Relaxed structures from a DFT study of H at the coincidence interface of Ir(111) with bcc Ta(110)

They can include metastable forms and reference structures, such as a clean host or a free molecule. Learned potentials proposed many of the starting structures, and made any amorphous part.

A slab (HIr72Ta40), relaxed in r2SCAN with the first 22 atoms held:
113
Lattice="-4.078 7.0634 0 -6.7967 -7.0634 0 0 0 33.3" pbc="T T F"
Ta -5.884 -4.932 13.444
Ta -3.513 -3.5 13.44
Ta -6.576 -2.019 13.402
Ta -9.434 -0.747 13.437
Ta -3.997 -0.747 13.437
Ta -7.019 0.836 13.43
Ta -1.581 0.836 13.43
Ta -4.524 2.131 13.444
Ta -2.153 3.563 13.44
Ta -5.216 5.044 13.402
Ir -7.077 -4.745 15.714
Ir -8.327 -2.372 15.716
Ir -5.56 -2.445 15.664
Ir -2.89 -2.372 15.716
Ir -2.92 2.25 15.705
Ir -8.357 2.25 15.705
Ir -5.717 2.318 15.714
Ir -4.201 4.618 15.664
Ir -7.022 -0.145 15.756
Ir -1.585 -0.145 15.756
Ir -9.772 0.006 15.806
Ir -4.335 0.006 15.806
H -3.201 -2.892 5.425
Ta -7.447 -4.19 6.499
Ta -4.968 -2.809 6.467
Ta -7.954 -1.4 6.506
Ta -2.533 -1.339 6.515
Ta -5.522 0.041 6.508
Ta -0.098 0.06 6.501
Ta -8.542 1.398 6.516
Ta -3.111 1.486 6.505
Ta -6.098 2.865 6.467
Ta -3.625 4.298 6.513
Ta -5.938 -4.899 8.75
Ta -3.495 -3.495 8.731
Ta -9.475 -0.667 8.75
Ta -6.482 -2.082 8.76
Ta -4.034 -0.658 8.758
Ta -7.021 0.744 8.751
Ta -1.587 0.762 8.758
Ta -4.585 2.163 8.76
Ta -2.139 3.576 8.755
Ta -5.131 4.99 8.758
Ta -7.414 -4.201 11.082
Ta -5 -2.778 11.063
Ta -7.987 -1.366 11.079
Ta -2.55 -1.361 11.079
Ta -5.525 0.041 11.099
Ta -0.087 0.041 11.107
Ta -8.522 1.461 11.084
Ta -3.088 1.464 11.09
Ta -6.061 2.866 11.079
Ta -3.648 4.291 11.068
Ir -5.675 -5.524 18.011
Ir -7 -3.19 17.967
Ir -4.269 -3.219 17.991
Ir -5.647 -0.862 17.995
Ir -8.398 -0.828 18.01
Ir -2.961 -0.828 18.01
Ir -7.021 1.488 17.994
Ir -4.315 1.54 18.011
Ir -1.584 1.488 17.994
Ir -2.909 3.844 17.991
Ir -5.641 3.873 17.967
Ir -4.288 6.202 17.995
Ir -7.017 -6.34 20.205
Ir -8.362 -3.983 20.204
Ir -5.649 -3.972 20.206
Ir -9.733 -1.636 20.206
Ir -7.015 -1.63 20.208
Ir -4.295 -1.636 20.206
Ir -1.578 -1.63 20.208
Ir -8.379 0.728 20.206
Ir -5.657 0.724 20.205
Ir -2.942 0.728 20.206
Ir -7.003 3.081 20.204
Ir -4.29 3.091 20.206
Ir -7.013 -4.766 22.427
Ir -8.371 -2.413 22.435
Ir -5.651 -2.414 22.432
Ir -2.934 -2.413 22.435
Ir -9.729 -0.058 22.431
Ir -7.011 -0.057 22.432
Ir -4.292 -0.058 22.431
Ir -1.574 -0.057 22.432
Ir -8.369 2.296 22.431
Ir -5.653 2.297 22.427
Ir -2.932 2.296 22.431
Ir -4.292 4.649 22.432
Ir -5.652 -5.551 24.639
Ir -7.01 -3.198 24.64
Ir -4.291 -3.198 24.642
Ir -8.372 -0.843 24.64
Ir -5.652 -0.843 24.641
Ir -2.934 -0.843 24.64
Ir -7.011 1.511 24.638
Ir -4.293 1.512 24.639
Ir -1.573 1.511 24.638
Ir -5.651 3.866 24.64
Ir -2.932 3.866 24.642
Ir -4.293 6.22 24.641
Ir -7.013 -6.334 26.811
Ir -8.372 -3.982 26.812
Ir -5.653 -3.981 26.811
Ir -9.732 -1.626 26.811
Ir -7.013 -1.627 26.811
Ir -4.295 -1.626 26.811
Ir -1.576 -1.627 26.811
Ir -8.37 0.727 26.811
Ir -5.653 0.73 26.811
Ir -2.932 0.727 26.811
Ir -7.013 3.081 26.812
Ir -4.294 3.082 26.811

A slab (HIr72Ta40), relaxed in r2SCAN with the first 22 atoms held:
113
Lattice="-4.078 7.0634 0 -6.7967 -7.0634 0 0 0 33.3" pbc="T T F"
Ta -5.884 -4.932 13.444
Ta -3.513 -3.5 13.44
Ta -6.576 -2.019 13.402
Ta -9.434 -0.747 13.437
Ta -3.997 -0.747 13.437
Ta -7.019 0.836 13.43
Ta -1.581 0.836 13.43
Ta -4.524 2.131 13.444
Ta -2.153 3.563 13.44
Ta -5.216 5.044 13.402
Ir -7.077 -4.745 15.714
Ir -8.327 -2.372 15.716
Ir -5.56 -2.445 15.664
Ir -2.89 -2.372 15.716
Ir -2.92 2.25 15.705
Ir -8.357 2.25 15.705
Ir -5.717 2.318 15.714
Ir -4.201 4.618 15.664
Ir -7.022 -0.145 15.756
Ir -1.585 -0.145 15.756
Ir -9.772 0.006 15.806
Ir -4.335 0.006 15.806
Ta -7.439 -4.192 6.504
Ta -4.983 -2.78 6.502
Ta -7.978 -1.366 6.505
Ta -2.541 -1.367 6.506
Ta -5.534 0.045 6.504
Ta -0.096 0.045 6.504
Ta -8.525 1.455 6.51
Ta -3.088 1.455 6.51
Ta -6.08 2.872 6.504
Ta -3.624 4.284 6.502
Ta -3.495 -3.488 8.745
Ta -2.136 3.576 8.744
Ta -5.938 -4.899 8.756
Ta -6.487 -2.076 8.752
Ta -9.477 -0.661 8.752
Ta -4.04 -0.661 8.752
Ta -7.023 0.751 8.755
Ta -1.586 0.751 8.756
Ta -4.579 2.164 8.756
Ta -5.127 4.987 8.752
Ta -7.417 -4.2 11.081
Ta -5.003 -2.776 11.066
Ta -7.988 -1.364 11.079
Ta -2.55 -1.364 11.079
Ta -5.527 0.041 11.102
Ta -0.089 0.041 11.102
Ta -8.524 1.462 11.088
Ta -3.086 1.462 11.088
Ta -6.057 2.864 11.082
Ta -3.644 4.287 11.066
Ir -5.675 -5.524 18.011
Ir -7 -3.191 17.967
Ir -4.269 -3.219 17.992
Ir -5.647 -0.861 17.996
Ir -8.398 -0.828 18.009
Ir -2.961 -0.827 18.011
Ir -7.021 1.488 17.995
Ir -4.315 1.539 18.012
Ir -1.584 1.488 17.995
Ir -2.91 3.844 17.992
Ir -5.64 3.872 17.968
Ir -4.287 6.202 17.996
Ir -7.016 -6.34 20.204
Ir -8.361 -3.982 20.206
Ir -5.649 -3.973 20.206
Ir -9.732 -1.635 20.205
Ir -7.015 -1.63 20.208
Ir -4.295 -1.637 20.206
Ir -1.577 -1.63 20.208
Ir -8.379 0.728 20.206
Ir -5.659 0.723 20.205
Ir -2.941 0.728 20.207
Ir -7.004 3.08 20.205
Ir -4.29 3.091 20.207
Ir -7.013 -4.767 22.427
Ir -8.371 -2.414 22.436
Ir -5.651 -2.415 22.432
Ir -2.933 -2.414 22.435
Ir -9.73 -0.059 22.431
Ir -7.011 -0.057 22.432
Ir -4.292 -0.058 22.431
Ir -1.574 -0.057 22.433
Ir -8.369 2.296 22.432
Ir -5.651 2.298 22.425
Ir -2.933 2.295 22.428
Ir -4.291 4.649 22.433
Ir -5.652 -5.556 24.641
Ir -7.01 -3.198 24.639
Ir -4.292 -3.2 24.639
Ir -8.375 -0.841 24.643
Ir -5.655 -0.844 24.639
Ir -2.932 -0.843 24.639
Ir -7.015 1.507 24.638
Ir -4.292 1.511 24.637
Ir -1.569 1.508 24.639
Ir -5.65 3.866 24.638
Ir -2.932 3.87 24.642
Ir -4.289 6.221 24.645
Ir -7.044 -6.313 26.835
Ir -8.371 -3.982 26.809
Ir -5.652 -3.964 26.81
Ir -9.732 -1.668 26.837
Ir -6.999 -1.637 26.81
Ir -4.293 -1.623 26.809
Ir -1.591 -1.638 26.81
Ir -8.34 0.745 26.835
Ir -5.651 0.728 26.807
Ir -2.934 0.723 26.808
Ir -7.011 3.081 26.809
Ir -4.298 3.081 26.808
H -9.729 -0.063 27.834

A slab (HIr72Ta40), relaxed in r2SCAN with the first 22 atoms held:
113
Lattice="-4.078 7.0634 0 -6.7967 -7.0634 0 0 0 33.3" pbc="T T F"
Ta -5.884 -4.932 13.444
Ta -3.513 -3.5 13.44
Ta -6.576 -2.019 13.402
Ta -9.434 -0.747 13.437
Ta -3.997 -0.747 13.437
Ta -7.019 0.836 13.43
Ta -1.581 0.836 13.43
Ta -4.524 2.131 13.444
Ta -2.153 3.563 13.44
Ta -5.216 5.044 13.402
Ir -7.077 -4.745 15.714
Ir -8.327 -2.372 15.716
Ir -5.56 -2.445 15.664
Ir -2.89 -2.372 15.716
Ir -2.92 2.25 15.705
Ir -8.357 2.25 15.705
Ir -5.717 2.318 15.714
Ir -4.201 4.618 15.664
Ir -7.022 -0.145 15.756
Ir -1.585 -0.145 15.756
Ir -9.772 0.006 15.806
Ir -4.335 0.006 15.806
Ta -7.439 -4.192 6.504
Ta -4.983 -2.781 6.501
Ta -7.979 -1.367 6.506
Ta -2.541 -1.367 6.506
Ta -5.534 0.045 6.505
Ta -0.096 0.044 6.504
Ta -8.525 1.455 6.51
Ta -3.087 1.455 6.51
Ta -6.08 2.871 6.504
Ta -3.624 4.283 6.502
Ta -3.495 -3.488 8.744
Ta -2.136 3.575 8.745
Ta -5.938 -4.899 8.756
Ta -6.486 -2.077 8.753
Ta -9.477 -0.661 8.753
Ta -4.04 -0.661 8.752
Ta -7.023 0.751 8.755
Ta -1.586 0.751 8.755
Ta -4.579 2.164 8.756
Ta -5.127 4.987 8.753
Ta -7.416 -4.2 11.082
Ta -5.003 -2.776 11.066
Ta -7.987 -1.365 11.079
Ta -2.55 -1.364 11.079
Ta -5.526 0.041 11.103
Ta -0.089 0.041 11.103
Ta -8.524 1.461 11.087
Ta -3.086 1.462 11.087
Ta -6.057 2.863 11.082
Ta -3.644 4.287 11.066
Ir -5.674 -5.523 18.011
Ir -7 -3.189 17.967
Ir -4.269 -3.219 17.99
Ir -5.648 -0.859 17.998
Ir -8.398 -0.828 18.009
Ir -2.961 -0.827 18.008
Ir -7.021 1.486 18
Ir -4.316 1.54 18.01
Ir -1.584 1.489 17.993
Ir -2.909 3.844 17.989
Ir -5.641 3.874 17.967
Ir -4.288 6.203 17.994
Ir -7.018 -6.339 20.203
Ir -8.363 -3.982 20.204
Ir -5.649 -3.972 20.207
Ir -9.733 -1.637 20.205
Ir -7.016 -1.63 20.208
Ir -4.294 -1.638 20.204
Ir -1.578 -1.629 20.209
Ir -8.382 0.729 20.208
Ir -5.656 0.725 20.21
Ir -2.94 0.728 20.205
Ir -7.003 3.084 20.201
Ir -4.29 3.094 20.205
Ir -7.013 -4.766 22.426
Ir -8.372 -2.412 22.434
Ir -5.65 -2.412 22.433
Ir -2.934 -2.413 22.436
Ir -9.722 -0.053 22.42
Ir -7.012 -0.058 22.443
Ir -4.299 -0.052 22.424
Ir -1.574 -0.057 22.433
Ir -8.369 2.297 22.435
Ir -5.653 2.289 22.42
Ir -2.934 2.295 22.43
Ir -4.293 4.65 22.434
Ir -5.657 -5.555 24.641
Ir -7.011 -3.198 24.636
Ir -4.285 -3.192 24.639
Ir -8.382 -0.846 24.643
Ir -5.643 -0.842 24.644
Ir -2.926 -0.848 24.644
Ir -7.009 1.516 24.643
Ir -4.29 1.514 24.648
Ir -1.575 1.505 24.635
Ir -5.652 3.876 24.643
Ir -2.939 3.868 24.638
Ir -4.301 6.216 24.643
Ir -7.009 -6.324 26.806
Ir -8.371 -3.981 26.808
Ir -5.654 -3.978 26.807
Ir -9.723 -1.626 26.808
Ir -7.014 -1.628 26.807
Ir -4.306 -1.627 26.808
Ir -8.371 0.725 26.809
Ir -5.655 0.729 26.812
Ir -2.935 0.737 26.808
Ir -7.02 3.073 26.808
Ir -4.29 3.075 26.808
Ir -1.575 -1.626 26.905
H -1.58 -1.633 28.488
